Relaxed structures from a DFT study of an O vacancy holding one H in amorphous In-Ga-Zn oxide (In:Ga:Zn = 1:4:1)

They can include metastable forms and reference structures, such as a clean host or a free molecule. Learned potentials proposed many of the starting structures, and made any amorphous part.

A periodic cell (Ga48HIn12O101Zn12, charge -1), relaxed in HSE06:
174
Lattice="12.8583 0 0 0 12.8583 0 0 0 12.8583" pbc="T T T"
O 2.606 10.907 0.033
O 0.705 7.405 0.072
Ga 6.142 10.177 0.103
Ga 11.844 8.158 0.167
In 1.676 12.776 0.242
Ga 9.628 2.43 0.264
Ga 6.56 6.787 0.419
Ga 3.387 5.155 0.618
O 7.455 11.481 0.622
O 5.995 1.193 0.682
O 10.958 6.465 0.68
O 8.149 5.852 0.763
Zn 11.619 12.402 0.835
O 11.137 1.579 0.872
O 6.794 8.579 0.916
O 4.09 3.417 0.959
O 1.434 2.08 1.231
Ga 5.047 12.458 1.21
Zn 6.953 4.31 1.495
O 3.395 0.349 1.639
O 5.126 10.641 1.63
Ga 9.006 11.408 1.636
O 8.555 2.873 1.717
O 2.043 8.852 1.759
O 0.47 12.201 1.839
Ga 3.119 2.205 1.926
O 5.786 5.97 1.893
In 12.49 2.684 1.958
O 11.799 8.736 2.044
Zn 3.577 9.794 2.298
Zn 7.02 1.551 2.375
O 3.005 5.67 2.437
Ga 11.279 5.963 2.394
O 10.566 12.016 2.516
O 11.052 4.146 2.603
Ga 0.632 8.115 2.623
O 8.889 9.75 2.602
O 0.199 6.301 2.832
In 6.861 8.911 2.94
O 8.222 12.821 3.012
O 6.352 3.211 3.074
Ga 4.577 6.592 3.114
O 5.618 0.043 3.165
Ga 9.367 3.542 3.21
Ga 10.372 8.866 3.222
O 4.692 8.47 3.349
O 10.147 7.024 3.45
Ga 0.302 12.84 3.484
O 11.923 1.356 3.633
Ga 1.566 5.306 3.613
Ga 10.024 0.488 3.7
O 3.646 2.243 3.698
O 0.841 3.596 3.748
In 3.718 0.004 3.993
O 3.372 10.728 4.126
Ga 6.948 12.047 4.112
Ga 5.089 3.444 4.32
O 0.851 8.643 4.319
O 9.533 2.139 4.392
O 8.597 4.676 4.357
O 7.254 7.499 4.398
O 6.373 10.326 4.43
O 1.768 0.47 4.474
Ga 8.737 6.435 4.507
H 4.87 6.275 4.579
Zn 1.542 10.373 4.71
O 12.795 11.595 4.836
Zn 1.927 2.395 4.91
Zn 12.069 2.828 4.989
Ga 4.701 9.572 5.026
O 10.649 9.326 5.069
O 2.141 6.014 5.214
O 9.963 12.349 5.312
Ga 11.188 11.006 5.489
O 4.464 0.377 5.949
O 7.226 12.489 5.907
O 11.115 4.122 5.955
In 3.865 5.034 6.004
Zn 9.368 3.227 6.078
In 1.187 7.71 6.137
O 5.84 2.756 6.236
O 9.021 7.135 6.223
O 12.058 7.009 6.334
O 4.819 8.168 6.295
O 0.135 1.817 6.403
O 2.731 2.935 6.546
Ga 10.561 8.033 6.543
O 1.635 9.811 6.549
In 6.955 7.515 6.616
O 4.517 10.674 6.691
Ga 4.236 1.963 6.797
O 5.876 5.682 6.824
Ga 5.638 12.125 6.818
In 0.417 12.72 6.83
Ga 8.869 12.75 6.785
Ga 11.751 5.329 7.145
O 11.759 11.344 7.232
Ga 6.609 4.023 7.31
O 8.38 4.311 7.298
O 9.32 1.526 7.437
Ga 2.808 10.742 7.546
O 0.581 4.858 7.682
O 2.203 12.436 7.732
O 1.952 7.324 7.977
O 6.583 9.194 8.014
O 9.042 11.329 7.957
Ga 4.765 8.767 8.09
In 0.579 2.827 8.188
O 3.667 4.976 8.188
O 10.575 8.804 8.207
O 10.608 5.979 8.441
Ga 10.668 10.605 8.508
O 6.251 12.344 8.519
O 4.318 1.827 8.622
Ga 1.966 5.56 8.702
O 7.57 6.557 8.772
Ga 8.961 5.229 8.887
Zn 5.566 5.916 8.884
O 3.32 9.623 8.906
Ga 9.957 2.221 9.023
O 11.484 3.222 8.953
O 0.447 0.886 9.143
O 5.949 3.984 9.137
In 7.457 10.674 9.216
Ga 3.997 3.504 9.386
O 4.651 7.454 9.427
Ga 5.237 0.576 9.646
O 2.013 3.559 9.583
Ga 1.905 8.287 9.625
Ga 2.038 0.004 9.707
O 8.854 3.522 9.762
O 3.834 12.316 9.837
In 11.322 7.437 9.865
O 0.132 8.82 9.879
O 1.482 11.186 10.231
O 10.586 0.971 10.305
O 2.01 6.448 10.313
O 10.983 10.978 10.254
Ga 7.824 7.443 10.396
O 8.252 9.211 10.465
Zn 7.186 3.326 10.654
O 8 12.021 10.734
Ga 12.418 1.103 10.812
Zn 11.539 4.01 10.806
O 9.23 6.246 10.751
O 6.183 1.469 10.915
O 12.211 5.804 10.874
Ga 12.743 10.577 10.882
In 3.662 10.717 11.106
O 3.921 3.186 11.215
Ga 4.563 7.695 11.287
O 2.761 8.715 11.322
Ga 9.639 12.629 11.344
O 2.152 1.06 11.367
Ga 1.931 2.977 11.428
O 6.414 6.93 11.445
O 0.033 2.744 11.456
O 5.304 9.436 11.475
Zn 9.677 9.908 11.564
Ga 0.942 6.034 11.743
O 10.67 8.321 11.656
O 12.624 12.526 11.935
Ga 6.996 0.121 12.128
O 5.343 11.94 12.204
O 8.678 1.065 12.343
O 10.168 3.944 12.258
Ga 5.227 2.634 12.445
O 6.615 3.792 12.426
O 1.833 4.606 12.544
Ga 9.586 5.683 12.51
O 12.809 9.829 12.564
O 4.18 6.581 12.699
Ga 1.69 9.193 12.828
O 10.029 11.421 12.776

A periodic cell (Ga48HIn12O101Zn12, charge +1), relaxed in r2SCAN:
174
Lattice="12.8583 0 0 0 12.8583 0 0 0 12.8583" pbc="T T T"
Ga 1.696 9.232 0.016
O 2.589 10.937 0.043
Ga 11.908 8.144 0.124
Ga 6.139 10.164 0.117
In 1.768 0.029 0.3
Ga 9.626 2.464 0.276
Ga 6.467 6.71 0.338
Ga 3.45 5.201 0.609
O 10.989 6.508 0.634
O 7.429 11.481 0.608
O 5.964 1.205 0.718
O 8.133 5.874 0.691
O 11.108 1.565 0.892
O 6.715 8.512 0.854
Zn 11.61 12.437 0.857
O 4.139 3.47 0.985
O 1.503 2.105 1.172
Ga 5.032 12.427 1.297
Zn 7.018 4.31 1.501
Ga 8.993 11.362 1.584
O 8.553 2.88 1.738
O 5.102 10.556 1.666
O 3.423 0.415 1.799
O 0.487 12.209 1.779
In 12.513 2.677 1.94
O 1.955 8.926 1.864
Ga 3.136 2.313 1.997
O 5.893 5.96 1.977
O 11.834 8.739 2.063
Zn 6.996 1.565 2.406
O 3.024 5.726 2.396
Ga 11.295 5.978 2.356
Zn 3.637 9.591 2.374
O 11.043 4.167 2.519
O 8.826 9.689 2.521
O 10.565 11.9 2.482
O 0.193 6.352 2.872
Ga 0.609 8.183 2.862
In 6.814 8.755 2.905
O 8.24 12.819 2.961
O 6.367 3.237 3.089
Ga 10.321 8.84 3.144
O 5.648 0.008 3.186
Ga 9.427 3.528 3.206
Ga 4.701 6.26 3.336
Ga 1.569 5.251 3.445
O 10.092 6.992 3.383
Ga 0.347 12.788 3.448
O 0.872 3.566 3.526
O 4.683 8.223 3.515
Ga 10.036 0.436 3.616
O 11.931 1.267 3.572
O 3.622 2.527 3.792
In 3.751 0.071 4.043
O 3.461 10.724 4.128
Ga 7.007 11.974 4.073
Ga 5.077 3.78 4.219
O 9.644 2.118 4.398
O 8.591 4.604 4.386
O 6.422 10.249 4.396
O 1.771 0.475 4.503
Ga 8.719 6.379 4.475
O 7.226 7.438 4.474
O 0.993 8.557 4.602
Zn 1.667 10.328 4.685
O 12.833 11.453 4.682
Zn 1.781 2.466 4.824
O 10.613 9.287 4.993
Ga 4.747 9.608 5.04
Zn 11.647 2.409 5.184
O 2.147 5.572 5.218
O 9.999 12.338 5.258
Ga 11.198 10.972 5.374
O 7.294 12.514 5.843
O 4.552 0.568 5.936
O 11.057 4.062 5.931
H 1.52 5.225 5.897
O 5.348 3.292 6.088
Zn 9.206 3.362 6.058
O 9.107 7.01 6.197
O 12.064 7.025 6.35
O 4.679 8.231 6.332
In 3.866 6.203 6.409
O 12.642 1.492 6.502
Ga 10.55 8.043 6.478
O 2.317 2.649 6.619
In 7.172 7.569 6.742
O 1.616 10.274 6.657
O 4.624 10.786 6.693
In 0.578 12.484 6.692
Ga 8.939 12.783 6.744
Ga 4.018 2.113 6.77
In 0.837 8.271 6.769
Ga 5.709 12.283 6.778
O 5.871 5.961 6.905
Ga 11.745 5.28 7.071
O 11.82 11.165 7.112
Ga 6.373 4.239 7.33
O 8.178 4.363 7.297
O 9.305 1.594 7.373
O 0.62 4.808 7.489
O 2.351 7.145 7.648
Ga 3.001 10.974 7.658
O 2.323 12.656 7.771
In 0.619 2.686 8.049
O 6.643 9.233 8.005
O 9.112 11.393 7.964
O 3.64 4.84 8.07
Ga 4.853 8.799 8.134
O 10.498 8.78 8.168
O 10.63 5.882 8.401
Ga 10.731 10.589 8.453
O 6.345 12.456 8.474
O 4.439 1.946 8.559
Ga 1.956 5.376 8.662
O 7.71 6.674 8.778
Ga 8.969 5.207 8.864
O 3.365 9.627 8.868
Ga 10.005 2.223 8.961
O 11.57 3.173 8.98
O 0.377 8.429 8.966
O 5.967 4.115 9.215
In 7.507 10.766 9.211
O 0.473 0.903 9.252
Ga 4.045 3.574 9.408
O 4.625 7.442 9.419
Zn 5.902 6.024 9.46
Ga 2.149 8.183 9.523
Ga 5.27 0.636 9.588
O 1.982 3.562 9.57
Ga 2.086 0.082 9.732
O 8.888 3.513 9.726
In 11.446 7.393 9.701
O 3.907 12.298 9.748
O 2.097 6.409 10.189
O 11.133 10.978 10.178
O 1.528 11.207 10.206
O 10.556 0.995 10.317
Ga 8.045 7.554 10.425
O 8.37 9.326 10.472
Zn 7.279 3.276 10.698
O 9.32 6.242 10.733
O 7.923 12.112 10.745
Ga 12.375 1.237 10.804
Zn 11.579 4.031 10.791
O 12.313 5.796 10.782
O 6.138 1.51 10.933
In 3.673 10.783 11.139
Ga 12.786 11.007 11.053
O 3.93 3.287 11.23
O 6.508 6.947 11.286
Ga 4.587 7.793 11.284
O 2.792 8.708 11.312
O 2.305 1.089 11.389
Ga 1.962 3.007 11.441
O 5.359 9.496 11.408
Ga 9.545 12.726 11.37
O 10.853 8.324 11.491
Zn 9.898 9.947 11.482
O 0.064 2.797 11.576
Ga 1.018 6.061 11.669
O 12.655 12.662 11.965
Ga 6.919 0.154 12.166
O 10.199 3.951 12.239
O 5.265 11.956 12.283
O 8.606 1.14 12.366
O 6.63 3.821 12.417
Ga 5.228 2.661 12.452
O 1.908 4.684 12.525
Ga 9.605 5.684 12.496
O 12.831 9.85 12.474
O 4.424 6.561 12.677
O 10.051 11.47 12.71
O 0.788 7.449 12.838

A periodic cell (Ga48HIn12O101Zn12, charge +1), relaxed in HSE06:
174
Lattice="12.8583 0 0 0 12.8583 0 0 0 12.8583" pbc="T T T"
Ga 1.685 9.241 0.01
O 2.558 10.957 0.026
Ga 11.907 8.129 0.108
Ga 6.128 10.17 0.14
In 1.751 0.044 0.313
Ga 9.632 2.466 0.281
Ga 6.466 6.727 0.345
Ga 3.457 5.198 0.603
O 10.974 6.512 0.637
O 7.431 11.477 0.612
O 5.967 1.202 0.712
O 8.123 5.88 0.687
O 11.118 1.591 0.905
O 6.703 8.522 0.887
Zn 11.599 12.463 0.862
O 4.127 3.46 0.966
O 1.487 2.105 1.21
Ga 5.025 12.439 1.29
Zn 7.011 4.31 1.487
Ga 8.994 11.355 1.581
O 8.562 2.89 1.739
O 5.073 10.578 1.657
O 3.422 0.423 1.79
O 1.959 8.921 1.847
O 0.474 12.224 1.786
Ga 3.135 2.313 1.999
In 12.51 2.678 1.981
O 5.872 5.952 1.957
O 11.836 8.728 2.057
Zn 6.993 1.571 2.404
O 3.021 5.717 2.388
Ga 11.301 5.986 2.355
Zn 3.638 9.584 2.39
O 11.047 4.178 2.524
O 8.839 9.688 2.525
O 10.545 11.922 2.477
Ga 0.615 8.18 2.845
O 0.201 6.351 2.859
In 6.83 8.758 2.926
O 8.226 12.823 2.977
O 6.374 3.245 3.092
Ga 10.335 8.842 3.145
O 5.636 0.01 3.188
Ga 9.432 3.535 3.204
Ga 4.697 6.265 3.321
Ga 1.571 5.252 3.445
O 10.104 6.999 3.389
O 0.868 3.576 3.547
O 4.695 8.221 3.515
Ga 0.347 12.8 3.455
Ga 10.018 0.438 3.623
O 11.925 1.266 3.586
O 3.629 2.549 3.783
In 3.751 0.054 4.039
O 3.449 10.715 4.14
Ga 6.993 11.985 4.08
Ga 5.083 3.782 4.218
O 9.644 2.125 4.394
O 8.611 4.62 4.382
O 6.409 10.257 4.383
O 1.792 0.488 4.461
Ga 8.731 6.391 4.481
O 7.245 7.451 4.482
O 0.989 8.552 4.584
Zn 1.648 10.327 4.702
O 12.84 11.486 4.713
Zn 1.803 2.463 4.825
O 10.637 9.3 4.992
Ga 4.745 9.603 5.04
Zn 11.629 2.397 5.208
O 2.153 5.582 5.214
O 9.988 12.338 5.26
Ga 11.202 10.988 5.381
O 4.553 0.563 5.93
H 1.534 5.229 5.889
O 7.282 12.501 5.855
O 11.055 4.057 5.955
O 5.359 3.299 6.088
Zn 9.197 3.386 6.054
O 9.113 7.036 6.197
O 4.659 8.229 6.329
In 3.879 6.197 6.399
O 12.065 7.022 6.354
O 12.676 1.503 6.502
Ga 10.564 8.054 6.474
O 2.335 2.64 6.625
In 0.858 8.229 6.748
O 1.591 10.231 6.664
O 4.609 10.78 6.683
In 0.554 12.494 6.744
Ga 8.929 12.778 6.747
Ga 4.037 2.113 6.761
In 7.188 7.563 6.761
Ga 5.693 12.272 6.783
O 5.879 5.973 6.887
Ga 11.749 5.278 7.081
O 11.798 11.203 7.122
Ga 6.368 4.257 7.335
O 8.171 4.367 7.308
O 9.31 1.58 7.38
O 0.624 4.81 7.495
O 2.368 7.128 7.63
Ga 2.981 10.932 7.638
O 2.311 12.609 7.777
In 0.632 2.697 8.05
O 6.635 9.223 7.999
O 9.103 11.386 7.963
O 3.655 4.836 8.059
Ga 4.848 8.777 8.13
O 10.521 8.788 8.159
O 10.635 5.885 8.411
O 4.465 1.94 8.547
Ga 10.724 10.592 8.456
O 6.314 12.419 8.483
Ga 1.977 5.382 8.646
O 7.711 6.668 8.787
Ga 8.974 5.207 8.872
O 0.386 8.399 8.942
O 3.365 9.611 8.86
Ga 10.013 2.22 8.959
O 11.58 3.16 8.981
O 0.485 0.906 9.239
O 5.964 4.123 9.213
In 7.509 10.761 9.207
Ga 4.05 3.561 9.394
O 4.635 7.442 9.432
Zn 5.914 6.025 9.502
Ga 2.144 8.191 9.525
Ga 5.264 0.627 9.593
O 2 3.564 9.555
Ga 2.076 0.062 9.743
O 8.892 3.507 9.716
In 11.47 7.393 9.692
O 3.891 12.311 9.785
O 2.097 6.415 10.172
O 11.133 10.976 10.175
O 1.509 11.198 10.206
O 10.561 0.99 10.315
Ga 8.05 7.552 10.428
O 8.368 9.322 10.456
Zn 7.276 3.254 10.684
O 9.306 6.233 10.741
O 7.932 12.103 10.744
Ga 12.382 1.238 10.79
Zn 11.586 4.037 10.794
O 12.32 5.803 10.781
O 6.148 1.493 10.927
Ga 12.777 11.014 11.065
O 3.936 3.246 11.209
In 3.673 10.794 11.16
O 6.513 6.969 11.299
Ga 4.574 7.803 11.29
O 2.782 8.718 11.309
O 2.271 1.084 11.399
Ga 1.967 3.005 11.42
O 5.336 9.499 11.443
Ga 9.548 12.726 11.369
O 0.075 2.797 11.548
O 10.862 8.317 11.471
Zn 9.902 9.941 11.468
Ga 1.03 6.061 11.656
O 12.644 12.669 11.961
Ga 6.928 0.147 12.166
O 10.191 3.951 12.238
O 5.275 11.958 12.286
O 8.617 1.136 12.368
Ga 5.23 2.654 12.446
O 6.628 3.808 12.405
O 1.93 4.685 12.496
Ga 9.595 5.679 12.499
O 12.821 9.839 12.467
O 4.42 6.559 12.664
O 10.046 11.467 12.706
O 0.785 7.446 12.822

A periodic cell (Ga48HIn12O101Zn12, charge +1), relaxed in r2SCAN:
174
Lattice="12.8583 0 0 0 12.8583 0 0 0 12.8583" pbc="T T T"
O 0.724 7.438 0.037
O 2.598 10.944 0.033
Ga 11.842 8.156 0.122
Ga 6.132 10.145 0.142
Ga 9.724 2.447 0.337
In 1.715 12.852 0.263
Ga 6.485 6.713 0.384
Ga 3.422 5.155 0.574
O 10.984 6.461 0.642
O 7.443 11.476 0.611
O 5.996 1.176 0.707
O 8.143 5.848 0.723
Zn 11.658 12.366 0.814
O 11.212 1.555 0.866
O 4.145 3.439 0.948
O 6.724 8.511 0.903
O 1.486 2.107 1.2
Ga 5.023 12.421 1.28
Zn 7.028 4.299 1.515
Ga 8.988 11.382 1.639
O 5.103 10.56 1.683
O 3.421 0.407 1.753
O 8.591 2.82 1.756
O 2.024 8.876 1.795
O 0.492 12.179 1.819
Ga 3.142 2.29 1.979
In 12.54 2.722 1.993
O 5.928 5.997 2.034
O 11.745 8.774 1.984
Zn 6.995 1.535 2.409
O 3.017 5.697 2.351
Ga 11.277 5.976 2.373
Zn 3.634 9.614 2.399
O 10.581 11.934 2.496
O 11.02 4.163 2.559
Ga 0.565 8.208 2.645
O 8.81 9.712 2.587
O 0.173 6.386 2.836
In 6.81 8.713 2.961
O 8.233 12.792 2.994
O 6.402 3.226 3.081
Ga 9.385 3.533 3.24
Ga 10.33 8.875 3.183
O 5.64 12.856 3.183
Ga 4.623 6.248 3.299
O 10.105 7.02 3.415
Ga 1.582 5.386 3.526
Ga 0.346 12.846 3.46
O 11.922 1.325 3.582
O 0.879 3.693 3.613
O 4.658 8.201 3.572
Ga 10.039 0.442 3.655
O 3.647 2.547 3.764
In 3.737 0.038 4.019
O 3.42 10.703 4.141
Ga 6.975 11.939 4.082
Ga 5.079 3.764 4.179
O 0.644 8.803 4.335
O 1.806 0.598 4.381
O 9.614 2.122 4.426
O 8.552 4.633 4.404
O 6.382 10.215 4.421
Ga 8.772 6.398 4.537
O 7.234 7.422 4.567
Zn 1.587 10.419 4.697
Zn 1.812 2.529 4.827
O 0.004 11.636 4.842
O 10.616 9.33 5.036
Zn 11.681 2.54 5.129
O 2.193 6.256 5.061
Ga 4.706 9.558 5.084
O 10.009 12.336 5.287
Ga 11.247 10.995 5.434
H 6.195 5.798 5.559
O 4.535 0.519 5.925
O 11.009 4.122 5.929
O 7.257 12.466 5.854
O 5.386 3.252 6.072
Zn 9.213 3.317 6.09
In 1.084 7.817 6.113
O 9.157 7.059 6.242
In 3.778 6.2 6.415
O 12.069 6.985 6.36
O 4.677 8.142 6.429
O 12.647 1.647 6.485
O 6.011 5.866 6.518
Ga 10.631 8.075 6.507
O 1.705 9.833 6.548
O 2.357 2.657 6.626
Ga 4.045 2.08 6.735
O 4.593 10.714 6.677
Ga 8.9 12.756 6.739
In 7.265 7.66 6.843
Ga 5.659 12.218 6.788
In 0.432 12.651 6.908
Ga 11.716 5.267 7.136
O 11.808 11.201 7.198
Ga 6.407 4.145 7.348
O 8.196 4.363 7.314
O 9.28 1.566 7.37
O 0.574 4.849 7.599
Ga 2.896 10.744 7.555
O 2.289 12.443 7.708
O 2.167 7.241 7.806
O 3.606 4.929 8.026
O 9.07 11.362 7.954
In 0.647 2.777 8.058
O 6.596 9.241 8.061
Ga 4.827 8.701 8.241
O 10.508 8.771 8.204
O 10.6 5.921 8.444
O 4.429 1.95 8.536
Ga 10.679 10.578 8.491
O 6.326 12.454 8.468
Ga 1.925 5.466 8.69
O 7.644 6.653 8.787
Ga 10.039 2.204 8.925
O 11.55 3.221 8.907
Ga 8.96 5.188 8.91
O 3.364 9.592 8.933
O 0.512 0.87 9.135
O 5.895 4.143 9.126
In 7.475 10.792 9.232
Ga 4.033 3.596 9.359
O 4.676 7.327 9.481
Ga 5.28 0.672 9.583
O 2.032 3.604 9.551
Ga 1.962 8.273 9.575
Ga 2.119 0.033 9.692
O 8.892 3.458 9.71
Zn 5.968 5.909 9.761
In 11.376 7.428 9.811
O 0.199 8.81 9.761
O 3.926 12.343 9.779
O 2.005 6.471 10.236
O 11.067 10.983 10.21
O 1.579 11.187 10.193
O 10.624 0.97 10.252
Ga 8.048 7.574 10.434
O 8.349 9.345 10.46
O 9.28 6.213 10.727
Ga 12.455 1.11 10.783
Zn 11.57 3.993 10.759
O 12.232 5.791 10.841
O 7.957 12.13 10.755
Ga 12.816 10.656 10.856
O 6.159 1.487 10.954
Zn 7.702 2.979 11.079
In 3.684 10.778 11.126
O 3.948 3.288 11.194
Ga 4.508 7.777 11.315
Ga 9.592 12.762 11.336
O 2.255 1.088 11.352
O 0.069 2.747 11.448
Ga 1.966 3.002 11.402
O 6.561 6.946 11.352
O 2.786 8.7 11.355
O 5.349 9.452 11.438
Zn 9.829 10.009 11.544
O 10.659 8.322 11.602
Ga 0.949 6.067 11.71
O 12.69 12.525 11.899
Ga 6.926 0.11 12.17
O 8.621 1.294 12.215
O 10.156 3.927 12.208
O 5.285 11.916 12.277
Ga 5.245 2.654 12.404
O 6.668 3.791 12.452
O 1.877 4.659 12.496
Ga 9.604 5.674 12.504
O 12.8 9.843 12.513
O 4.445 6.498 12.669
O 10.016 11.553 12.738
Ga 1.686 9.245 12.854

A periodic cell (Ga48HIn12O101Zn12, charge +1), relaxed in HSE06:
174
Lattice="12.8583 0 0 0 12.8583 0 0 0 12.8583" pbc="T T T"
O 0.721 7.435 0.029
O 2.573 10.96 0.013
Ga 11.842 8.145 0.113
Ga 6.118 10.148 0.164
In 1.702 0.003 0.271
Ga 9.728 2.452 0.341
Ga 6.486 6.729 0.388
Ga 3.431 5.154 0.572
O 10.971 6.463 0.647
O 7.443 11.468 0.612
O 5.997 1.17 0.702
O 8.135 5.854 0.718
Zn 11.645 12.392 0.815
O 11.218 1.578 0.877
O 4.134 3.43 0.932
O 6.71 8.519 0.937
O 1.476 2.109 1.224
Ga 5.013 12.43 1.274
Zn 7.021 4.298 1.504
Ga 8.983 11.377 1.638
O 3.419 0.415 1.748
O 5.078 10.58 1.678
O 8.602 2.828 1.76
O 2.026 8.879 1.777
O 0.479 12.199 1.818
Ga 3.138 2.291 1.982
In 12.542 2.719 2.024
O 5.904 5.982 2.007
O 11.751 8.763 1.98
O 3.02 5.697 2.346
Zn 6.99 1.54 2.405
Ga 11.285 5.979 2.371
Zn 3.636 9.603 2.415
O 10.561 11.953 2.487
O 11.03 4.168 2.561
Ga 0.574 8.202 2.629
O 8.823 9.709 2.59
O 0.183 6.384 2.826
In 6.824 8.719 2.982
O 8.222 12.789 3.005
O 6.412 3.23 3.087
Ga 9.399 3.535 3.239
Ga 10.342 8.872 3.179
O 5.629 12.857 3.188
Ga 4.626 6.253 3.289
O 10.115 7.022 3.417
Ga 1.588 5.385 3.523
Ga 0.347 12.852 3.464
O 11.921 1.321 3.594
O 0.887 3.698 3.621
O 4.672 8.2 3.572
Ga 10.025 0.442 3.658
O 3.654 2.566 3.756
In 3.739 0.023 4.018
Ga 6.963 11.949 4.089
Ga 5.086 3.769 4.176
O 3.416 10.697 4.152
O 1.825 0.604 4.342
O 0.676 8.781 4.321
O 9.62 2.124 4.422
O 8.581 4.642 4.402
O 6.373 10.222 4.413
Ga 8.78 6.406 4.536
O 7.247 7.426 4.571
Zn 1.578 10.411 4.711
Zn 1.832 2.525 4.826
O 0.013 11.648 4.851
O 10.648 9.338 5.028
O 2.202 6.246 5.06
Ga 4.705 9.555 5.086
Zn 11.661 2.513 5.161
O 10.004 12.334 5.287
Ga 11.255 11.009 5.431
H 6.172 5.832 5.563
O 4.537 0.516 5.921
O 7.25 12.458 5.864
O 11.011 4.109 5.957
O 5.388 3.266 6.071
Zn 9.202 3.342 6.088
In 1.089 7.802 6.1
O 9.166 7.084 6.233
In 3.767 6.207 6.422
O 12.077 6.983 6.361
O 4.641 8.146 6.426
O 12.676 1.641 6.492
O 6.006 5.892 6.522
Ga 10.649 8.084 6.497
O 2.368 2.647 6.631
O 1.69 9.811 6.552
Ga 4.058 2.082 6.729
O 4.584 10.711 6.675
Ga 8.898 12.754 6.739
Ga 5.649 12.211 6.79
In 7.291 7.647 6.867
In 0.417 12.653 6.956
Ga 11.718 5.271 7.142
O 11.795 11.22 7.197
Ga 6.396 4.167 7.349
O 8.183 4.371 7.324
O 9.287 1.557 7.374
Ga 2.883 10.723 7.548
O 0.567 4.845 7.617
O 2.274 12.415 7.717
O 2.161 7.233 7.795
O 3.603 4.929 8.017
O 6.595 9.231 8.045
O 9.069 11.359 7.952
In 0.654 2.78 8.059
Ga 4.823 8.696 8.231
O 10.53 8.773 8.19
O 4.457 1.949 8.525
O 10.605 5.923 8.454
Ga 10.679 10.574 8.486
O 6.301 12.421 8.477
Ga 1.93 5.467 8.685
O 7.653 6.651 8.796
Ga 10.044 2.2 8.926
O 11.56 3.202 8.916
Ga 8.965 5.186 8.919
O 3.361 9.583 8.925
O 0.518 0.87 9.134
O 5.88 4.165 9.119
In 7.483 10.788 9.222
Ga 4.035 3.588 9.348
O 2.044 3.599 9.542
O 4.684 7.342 9.489
Ga 5.276 0.664 9.584
Ga 1.959 8.275 9.568
Ga 2.11 0.021 9.708
O 8.893 3.452 9.702
Zn 5.971 5.922 9.779
In 11.394 7.428 9.809
O 0.199 8.797 9.75
O 3.913 12.353 9.807
O 2.004 6.475 10.224
O 11.071 10.976 10.199
O 1.569 11.179 10.191
O 10.623 0.964 10.254
Ga 8.056 7.571 10.44
O 8.35 9.341 10.439
O 9.273 6.206 10.734
Ga 12.455 1.114 10.778
Zn 11.578 3.999 10.765
O 12.241 5.798 10.841
O 7.959 12.121 10.753
Ga 12.81 10.67 10.866
O 6.163 1.47 10.951
Zn 7.708 2.949 11.078
In 3.681 10.783 11.137
O 3.95 3.251 11.177
Ga 4.492 7.786 11.317
O 2.776 8.707 11.35
Ga 9.586 12.765 11.338
O 2.227 1.084 11.361
O 0.077 2.748 11.434
Ga 1.971 3 11.389
O 6.57 6.964 11.362
O 5.326 9.454 11.471
Zn 9.833 10.006 11.528
O 10.665 8.316 11.59
Ga 0.96 6.069 11.702
O 12.682 12.529 11.894
Ga 6.923 0.097 12.168
O 8.627 1.293 12.219
O 10.148 3.928 12.208
O 5.287 11.915 12.28
Ga 5.246 2.648 12.398
O 6.668 3.776 12.444
O 1.898 4.664 12.473
Ga 9.596 5.67 12.508
O 12.795 9.831 12.502
O 4.441 6.495 12.65
O 10.009 11.552 12.731
Ga 1.68 9.253 12.845
